Relaxed structures: R-3m SmSI(0001) on P-6m2 InSe(0001)

3 cells of SmSI(0001) on 4 of InSe(0001), with [1-100] along [11-20]; the film is strained by +2.0% and +2.0% in the plane and −1.4% along its normal. The learned potential PET-MAD placed the film on the substrate, for up to three pairs of terminations. DFT then relaxed up to 6 Å on each side of the interface, with the rest of the substrate held and the rest of the film rigid, and the same atoms of each slab alone.

The interface (12 I, 32 In, 12 S, 32 Se and 12 Sm atoms), relaxed in r2SCAN+rVV10:
100
Lattice="8.0519 0 0 -4.026 6.9732 0 0 0 67.2" pbc="T T F"
Se 0.005 0.007 7.536
Se 4.031 0.007 7.536
Se -2.008 3.493 7.536
Se 2.018 3.493 7.536
In 0.005 2.331 8.808
In 4.031 2.331 8.808
In -2.008 5.817 8.808
In 2.018 5.817 8.808
In 0 2.324 11.597
In 4.026 2.324 11.597
In -2.013 5.811 11.597
In 2.013 5.811 11.597
Se 0 0 12.865
Se 4.026 0 12.865
Se -2.013 3.487 12.865
Se 2.013 3.487 12.865
Se 2.013 1.162 15.987
Se 6.039 1.162 15.987
Se 0 4.649 15.987
Se 4.026 4.649 15.987
In 0 0 17.255
In 4.026 0 17.255
In -2.013 3.487 17.255
In 2.013 3.487 17.255
In 0 0 20.042
In 4.026 0 20.042
In -2.013 3.487 20.042
In 2.013 3.487 20.042
Se 2.013 1.162 21.31
Se 6.039 1.162 21.31
Se 0 4.649 21.31
Se 4.026 4.649 21.31
Se 0 0 24.432
Se 4.026 0 24.432
Se -2.013 3.487 24.432
Se 2.013 3.487 24.432
In 0 2.324 25.7
In 4.026 2.324 25.7
In -2.013 5.811 25.7
In 2.013 5.811 25.7
In 0 2.324 28.488
In 4.026 2.324 28.488
In -2.013 5.811 28.488
In 2.013 5.811 28.488
Se 0 0 29.755
Se 4.026 0 29.755
Se -2.013 3.487 29.755
Se 2.013 3.487 29.755
Se 2.013 1.162 32.877
Se 6.039 1.162 32.877
Se 0 4.649 32.877
Se 4.026 4.649 32.877
In 4.024 0 34.143
In 8.047 0.001 34.137
In -2.011 3.485 34.142
In 2.01 3.49 34.138
In 4.012 0 36.93
In -1.993 3.468 36.929
In 2.005 3.503 36.919
In 4.005 6.966 36.918
Se 6.028 1.145 38.207
Se 1.988 1.174 38.165
Se 4.046 4.634 38.17
Se 0.002 4.655 38.21
I -1.099 2.881 41.75
I 2.953 0.533 41.773
I 2.897 5.214 41.767
Sm 0.24 0.552 43.717
Sm 4.269 2.875 43.717
Sm 0.242 5.202 43.721
S 5.613 0.557 44.426
S 1.585 2.872 44.418
S -2.446 5.2 44.419
S 0.243 0.554 46.492
S 4.269 2.879 46.492
S 0.243 5.203 46.492
Sm 5.612 0.554 47.207
Sm 1.586 2.879 47.207
Sm -2.439 5.203 47.207
I 2.928 0.556 49.183
I -1.098 2.88 49.183
I 2.928 5.205 49.183
I 0.244 0.555 52.49
I 4.27 2.879 52.49
I 0.244 5.203 52.49
Sm 5.612 0.555 54.469
Sm 1.586 2.879 54.469
Sm -2.44 5.204 54.469
S 2.928 0.555 55.183
S -1.098 2.879 55.183
S 2.928 5.204 55.183
S 5.612 0.553 57.201
S 1.586 2.878 57.201
S -2.44 5.202 57.201
Sm 2.927 0.551 57.875
Sm -1.099 2.876 57.875
Sm 2.927 5.2 57.875
I 0.243 0.554 59.775
I 4.269 2.879 59.775
I 0.243 5.203 59.775

The strained slab of R-3m SmSI(0001) alone (12 I, 12 S and 12 Sm atoms), relaxed in r2SCAN+rVV10:
36
Lattice="8.0519 0 0 -4.026 6.9732 0 0 0 32" pbc="T T F"
I 2.925 0.548 6.917
I -1.101 2.872 6.917
I 2.925 5.197 6.917
Sm 0.241 0.547 8.876
Sm 4.267 2.872 8.876
Sm 0.241 5.196 8.876
S 5.609 0.548 9.582
S 1.583 2.872 9.582
S -2.443 5.197 9.582
S 0.243 0.55 11.656
S 4.269 2.875 11.656
S 0.243 5.199 11.656
Sm 5.612 0.55 12.372
Sm 1.586 2.875 12.372
Sm -2.44 5.199 12.372
I 2.927 0.552 14.348
I -1.099 2.876 14.348
I 2.927 5.201 14.348
I 0.243 0.551 17.654
I 4.269 2.875 17.654
I 0.243 5.2 17.654
Sm 5.611 0.551 19.633
Sm 1.585 2.875 19.633
Sm -2.441 5.2 19.633
S 2.927 0.551 20.348
S -1.099 2.875 20.348
S 2.927 5.2 20.348
S 5.611 0.55 22.365
S 1.585 2.874 22.365
S -2.441 5.198 22.365
Sm 2.926 0.547 23.039
Sm -1.1 2.872 23.039
Sm 2.926 5.196 23.039
I 0.242 0.55 24.939
I 4.268 2.875 24.939
I 0.243 5.199 24.939
